Relaxed surfaces of CdZn2F6 (Pnma)

Miller indices refer to the conventional cell with roughly a = 11.1 Å, b = 7.6 Å, c = 5.3 Å. A slab's termination, or an adsorbate's site, needn't be the most stable one. Unless it was free, the lattice is the bulk crystal's, which may come from another functional.

A (201) slab (12 Cd, 72 F and 24 Zn atoms), relaxed in r2SCAN:
108
Lattice="7.4662 0 0 0 15.2987 0 0 0 25.7302" pbc="T T F"
F 0.356 0.819 7.225
F 3.377 0.819 7.225
F 1.867 3.359 7.209
F 5.6 14.238 7.19
Zn 0.12 2.582 7.888
Zn 3.613 2.582 7.888
Cd 1.867 5.651 7.99
Zn 3.833 14.368 7.951
Zn 7.366 14.368 7.951
F 5.6 2.228 8.193
F 1.867 13.861 8.176
F 3.879 4.516 8.342
F 7.32 4.516 8.342
F 0.467 7.288 8.277
F 3.267 7.288 8.277
F 3.955 12.293 8.251
F 7.244 12.293 8.251
Cd 5.6 11 8.973
Cd 1.867 11.863 9.255
F 5.6 8.777 9.413
F 0.381 10.153 9.775
F 3.352 10.153 9.775
F 4.259 15 9.776
F 6.94 15 9.776
F 0.375 2.411 9.867
F 3.358 2.411 9.867
Zn 0.028 8.103 9.95
Zn 3.705 8.103 9.95
F 1.867 4.94 10.108
Cd 5.6 1.489 10.392
Zn 3.822 4.553 10.377
Zn 7.377 4.553 10.377
F 5.6 3.74 10.641
F 1.867 7.877 10.8
F 4.277 6.393 10.901
F 6.923 6.393 10.901
F 0.527 12.528 11.004
F 3.207 12.528 11.004
F 5.6 11.113 11.149
F 1.867 15.113 11.215
Cd 1.867 2.068 11.546
Zn 0.057 14.353 11.583
Zn 3.676 14.353 11.583
Zn 3.745 10.758 11.818
Zn 7.455 10.758 11.818
F 4.109 8.775 12.018
F 7.09 8.775 12.018
F 5.6 13.876 12.036
F 4.124 1.062 12.136
F 7.075 1.062 12.136
F 0.471 3.806 12.157
F 3.263 3.806 12.157
F 1.867 10.309 12.359
Cd 5.6 7.16 12.685
Cd 1.867 8.139 13.045
F 5.6 4.99 13.371
F 4.204 11.492 13.573
F 6.996 11.492 13.573
F 0.391 14.237 13.594
F 3.342 14.237 13.594
F 1.867 1.422 13.694
F 0.376 6.524 13.712
F 3.357 6.524 13.712
Zn 0.012 4.54 13.912
Zn 3.721 4.54 13.912
Zn 3.79 0.945 14.147
Zn 7.409 0.945 14.147
Cd 5.6 13.23 14.184
F 5.6 0.186 14.515
F 1.867 4.186 14.581
F 4.26 2.771 14.727
F 6.94 2.771 14.727
F 0.543 8.905 14.829
F 3.19 8.905 14.829
F 5.6 7.421 14.93
F 1.867 11.559 15.09
Cd 1.867 13.809 15.338
Zn 0.089 10.746 15.354
Zn 3.644 10.746 15.354
F 5.6 10.358 15.622
Zn 3.761 7.195 15.78
Zn 7.438 7.195 15.78
F 4.108 12.888 15.863
F 7.091 12.888 15.863
F 0.526 0.299 15.955
F 3.207 0.299 15.955
F 4.114 5.146 15.956
F 7.085 5.146 15.956
F 1.867 6.521 16.317
Cd 5.6 3.436 16.475
Cd 1.867 4.299 16.758
F 0.146 10.783 17.388
F 3.587 10.783 17.388
F 0.222 3.005 17.479
F 3.511 3.005 17.479
F 4.2 8.01 17.453
F 7 8.01 17.453
F 1.867 13.071 17.537
F 5.6 1.438 17.555
Cd 5.6 9.647 17.74
Zn 0.1 0.931 17.78
Zn 3.633 0.931 17.78
Zn 3.853 12.717 17.843
Zn 7.346 12.717 17.843
F 1.867 1.06 18.541
F 5.6 11.94 18.521
F 4.089 14.48 18.505
F 7.11 14.48 18.505

A (011) slab (12 Cd, 72 F and 24 Zn atoms), relaxed in r2SCAN:
108
Lattice="9.1103 0 0 0 11.182 0 0 0 27.4985" pbc="T T F"
F 5.016 2.365 7.123
F 0.46 3.226 7.123
F 7.616 0.248 7.502
F 3.061 5.343 7.502
Zn 8.723 1.743 7.809
Zn 4.168 3.848 7.809
F 3.439 0.251 8.316
F 7.994 5.34 8.316
Cd 5.699 0.7 8.468
Cd 1.144 4.891 8.468
F 7.199 2.445 8.841
F 2.644 3.146 8.841
F 5.874 7.214 8.843
F 1.319 9.559 8.843
F 0.747 1.126 9.28
F 5.302 4.465 9.28
Zn 7.711 7.091 9.313
Zn 3.156 9.682 9.313
F 0.546 6.858 9.552
F 5.101 9.915 9.552
Zn 2.706 1.457 9.774
Zn 7.261 4.134 9.774
F 3.126 7.874 10.091
F 7.681 8.899 10.091
F 4.701 1.653 10.254
F 0.146 3.938 10.254
Cd 4.669 6.268 10.41
Cd 0.114 10.505 10.41
F 7.083 0.265 10.67
F 2.528 5.326 10.67
F 7.144 5.885 10.872
F 2.589 10.888 10.872
Zn 1.624 7.142 11.234
Zn 6.179 9.631 11.234
F 2.187 2.255 11.535
F 6.742 3.336 11.535
Zn 5.944 1.569 11.827
Zn 1.389 4.022 11.827
F 5.309 7.967 11.787
F 0.754 8.805 11.787
F 0.481 5.871 12.403
F 5.036 10.902 12.403
F 0.429 0.257 12.504
F 4.984 5.334 12.504
F 2.83 7.178 12.9
F 7.385 9.595 12.9
Cd 2.921 0.577 12.958
F 4.458 2.277 13.016
F 9.013 3.314 13.016
Cd 7.476 5.014 12.958
F 7 1.243 13.486
F 2.445 4.348 13.486
Zn 4.75 7.178 13.564
Zn 0.195 9.595 13.564
Zn 8.915 1.587 13.935
Zn 4.36 4.004 13.935
F 6.666 6.834 14.013
F 2.11 9.939 14.013
Cd 1.635 6.168 14.541
F 0.098 7.868 14.483
F 4.653 8.905 14.483
Cd 6.19 10.605 14.541
F 1.725 1.587 14.599
F 6.28 4.004 14.599
F 4.126 5.848 14.994
F 8.681 10.925 14.994
F 4.074 0.28 15.096
F 8.629 5.311 15.096
F 8.356 2.376 15.712
F 3.801 3.215 15.712
Zn 7.721 7.16 15.672
Zn 3.166 9.613 15.672
F 2.369 7.846 15.963
F 6.924 8.927 15.963
Zn 2.931 1.551 16.265
Zn 7.487 4.04 16.265
F 6.522 0.294 16.626
F 1.967 5.297 16.626
F 6.582 5.856 16.828
F 2.027 10.917 16.828
Cd 8.997 0.677 17.088
Cd 4.442 4.914 17.088
F 8.965 7.244 17.245
F 4.41 9.529 17.245
F 1.429 2.283 17.408
F 5.984 3.308 17.408
Zn 1.849 7.048 17.724
Zn 6.405 9.725 17.724
F 4.009 1.267 17.946
F 8.564 4.324 17.946
Zn 5.955 1.5 18.185
Zn 1.4 4.091 18.185
F 3.808 6.717 18.218
F 8.363 10.056 18.218
F 7.792 1.623 18.655
F 3.236 3.968 18.655
F 6.466 8.036 18.657
F 1.911 8.737 18.657
Cd 7.966 6.291 19.03
Cd 3.411 10.482 19.03
F 1.116 5.842 19.182
F 5.672 10.931 19.182
Zn 4.942 7.334 19.69
Zn 0.387 9.439 19.69
F 6.049 5.839 19.996
F 1.494 10.934 19.996
F 8.65 7.956 20.375
F 4.095 8.817 20.375

A (301) slab (16 Cd, 96 F and 32 Zn atoms), relaxed in r2SCAN:
144
Lattice="7.4662 0 0 0 19.2437 0 0 0 26.5816" pbc="T T F"
F 4.856 0.475 7.313
F 5.642 14.958 7.542
F 0.137 3.097 7.834
F 3.392 3.171 7.824
F 1.75 8.68 7.814
F 0.445 16.782 7.814
F 3.423 16.834 7.917
F 1.746 5.485 8.12
F 3.991 12.897 8.241
F 7.319 12.888 8.227
Cd 5.538 2.258 8.26
F 5.955 9.349 8.346
Zn 3.879 15.008 8.312
Zn 7.412 14.971 8.295
F 1.932 0.079 8.409
F 5.518 4.517 8.474
F 1.918 14.46 8.479
Zn 3.554 5.004 8.641
Cd 5.657 11.498 8.625
Zn 3.879 18.579 8.557
Zn 7.456 4.965 8.699
Zn 0.224 18.37 8.814
Zn 0.184 8.58 9.025
Zn 3.222 8.516 9.088
Cd 1.939 12.313 9.147
Cd 1.833 2.256 9.151
F 4.151 6.813 9.165
F 5.753 17.919 9.152
F 3.471 10.467 9.257
F 6.866 6.736 9.376
F 7.148 1.037 9.528
F 0.56 10.566 9.455
F 4.078 1.276 9.709
F 1.726 7.775 10.15
F 4.293 15.244 10.237
F 6.984 15.311 10.204
F 0.43 3.884 10.3
F 3.125 4.016 10.3
F 3.427 18.062 10.65
F 5.65 11.199 10.804
F 0.479 18.005 10.766
F 0.576 12.649 11.019
F 3.266 12.562 10.989
F 4.086 8.711 11.128
Cd 5.591 16.943 11.143
F 1.842 1.279 11.193
F 7.035 8.786 11.232
Cd 5.588 7.041 11.322
Zn 3.844 10.696 11.468
Zn 0.026 10.761 11.47
Zn 3.781 0.67 11.58
Zn 7.445 0.669 11.595
F 1.904 15.101 11.649
F 5.558 4.807 11.678
F 5.64 19.129 11.776
F 1.932 10.207 11.881
Zn 0.062 14.335 11.861
Zn 3.711 14.267 11.875
Zn 0.039 4.236 12.184
Zn 3.61 4.258 12.17
F 0.319 6.238 12.335
F 3.334 6.271 12.318
Cd 1.81 7.999 12.287
F 5.627 13.732 12.263
Cd 1.961 17.266 12.295
F 6.927 2.345 12.524
F 4.208 2.373 12.514
F 4.127 16.191 12.754
F 7.102 16.204 12.753
F 1.828 3.802 12.955
F 0.59 18.938 13.248
F 3.274 18.913 13.232
F 4.323 11.052 13.333
F 7.007 11.077 13.35
F 5.561 6.944 13.627
F 0.394 13.799 13.828
F 3.369 13.786 13.829
F 0.475 8.373 14.067
F 3.194 8.401 14.057
F 4.052 4.508 14.247
Cd 5.543 2.748 14.295
F 7.067 4.475 14.264
Cd 5.694 12.724 14.286
F 1.894 16.258 14.318
Zn 3.772 6.511 14.397
Zn 7.343 6.488 14.412
F 5.665 0.539 14.701
Zn 3.796 15.655 14.721
Zn 7.444 15.722 14.706
F 1.907 10.861 14.805
F 1.825 5.94 14.904
F 5.637 14.889 14.933
Zn 0.048 10.076 15.002
Zn 3.712 10.078 14.987
Zn 0.11 0.051 15.114
Zn 3.759 19.229 15.111
F 3.302 1.96 15.349
Cd 1.855 3.705 15.259
F 5.576 9.467 15.389
Cd 1.858 13.047 15.439
F 0.353 2.035 15.453
F 4.309 17.341 15.563
F 6.999 17.428 15.593
F 4.212 11.985 15.815
F 1.917 18.791 15.777
F 7.16 11.928 15.932
F 6.858 6.731 16.282
F 4.163 6.862 16.282
F 0.56 14.746 16.345
F 5.459 2.971 16.431
F 3.251 14.679 16.377
F 0.345 9.47 16.873
F 4.293 0.18 17.126
F 3.415 9.709 17.054
F 3.133 4.01 17.206
F 7.204 0.279 17.325
F 0.418 3.933 17.416
Cd 5.566 8.49 17.431
F 2.02 12.071 17.429
Cd 5.672 17.677 17.435
Zn 6.955 2.23 17.493
Zn 3.918 2.167 17.557
Zn 3.957 11.62 17.767
Zn 7.287 5.743 17.941
Zn 3.723 5.781 17.883
Zn 0.145 11.411 18.025
Cd 1.924 18.492 17.956
F 1.785 6.229 18.108
F 5.651 15.53 18.103
F 2.222 1.398 18.235
F 5.665 10.667 18.172
Cd 1.805 8.489 18.322
Zn 0.145 14.982 18.27
Zn 3.679 15.019 18.287
F 0.258 17.093 18.341
F 3.586 17.102 18.354
F 5.479 5.262 18.462
F 3.87 7.649 18.748
F 7.156 13.156 18.665
F 5.483 2.066 18.768
F 7.125 7.575 18.757
F 4.178 13.208 18.768
F 1.909 15.032 19.04
F 1.123 10.271 19.269

A (010) slab (8 Cd, 48 F and 16 Zn atoms), relaxed in r2SCAN:
72
Lattice="5.2205 0 0 0 11.182 0 0 0 29.3124" pbc="T T F"
F 3.091 3.883 7.244
F 3.77 6.824 7.15
Cd 4.872 5.046 7.463
F 0.558 3.155 8.335
F 1.782 8.745 8.307
F 1.379 5.811 8.593
F 1.245 0.302 8.809
Zn 2.882 7.267 8.833
Zn 2.337 3.961 9.039
Zn 5.025 1.542 9.183
Zn 0.392 9.658 9.231
F 3.246 2.257 9.533
F 3.889 5.306 9.521
F 4.629 7.967 9.549
F 4.067 10.9 9.473
F 1.539 4.319 10.821
F 2.231 7.224 10.82
Cd 2.479 0.529 10.911
Cd 0.228 6.215 10.89
F 0.493 1.641 11.048
F 1.156 9.919 11.038
F 3.194 2.297 12.237
F 4.689 7.931 12.249
F 3.881 5.335 12.371
F 3.982 10.913 12.467
Zn 2.334 4.021 12.646
Zn 2.894 7.197 12.754
Zn 0.306 9.618 12.832
Zn 4.96 1.588 12.926
F 1.338 5.895 13.051
F 1.289 0.289 13.27
F 0.558 3.341 13.281
F 2.088 8.878 13.367
F 2.997 3.998 14.582
Cd 5.003 5.053 14.59
F 3.654 6.853 14.596
F 4.177 1.262 14.716
F 4.834 9.589 14.73
Cd 2.828 10.644 14.723
F 0.522 3.287 15.945
F 1.321 5.88 16.043
F 2.052 8.932 16.032
F 1.273 0.304 16.261
Zn 2.871 7.179 16.387
Zn 2.304 4.027 16.48
Zn 4.937 1.606 16.559
Zn 0.276 9.612 16.666
F 3.849 5.322 16.846
F 3.95 10.926 16.941
F 3.142 2.34 17.064
F 4.637 7.888 17.075
F 1.455 4.328 18.274
F 2.117 7.232 18.264
Cd 2.382 0.624 18.422
Cd 0.131 6.12 18.402
F 0.379 1.633 18.492
F 1.072 9.91 18.491
F 3.201 2.376 19.764
F 3.764 5.309 19.839
F 4.585 7.848 19.779
F 3.942 10.897 19.791
Zn 2.219 4.067 20.081
Zn 2.806 7.133 20.129
Zn 0.273 9.552 20.274
Zn 4.949 1.676 20.479
F 1.365 5.893 20.503
F 1.232 0.22 20.719
F 0.828 3.154 21.005
F 2.052 8.746 20.977
Cd 2.959 10.637 21.85
F 4.74 9.474 22.068
F 4.061 1.233 22.162
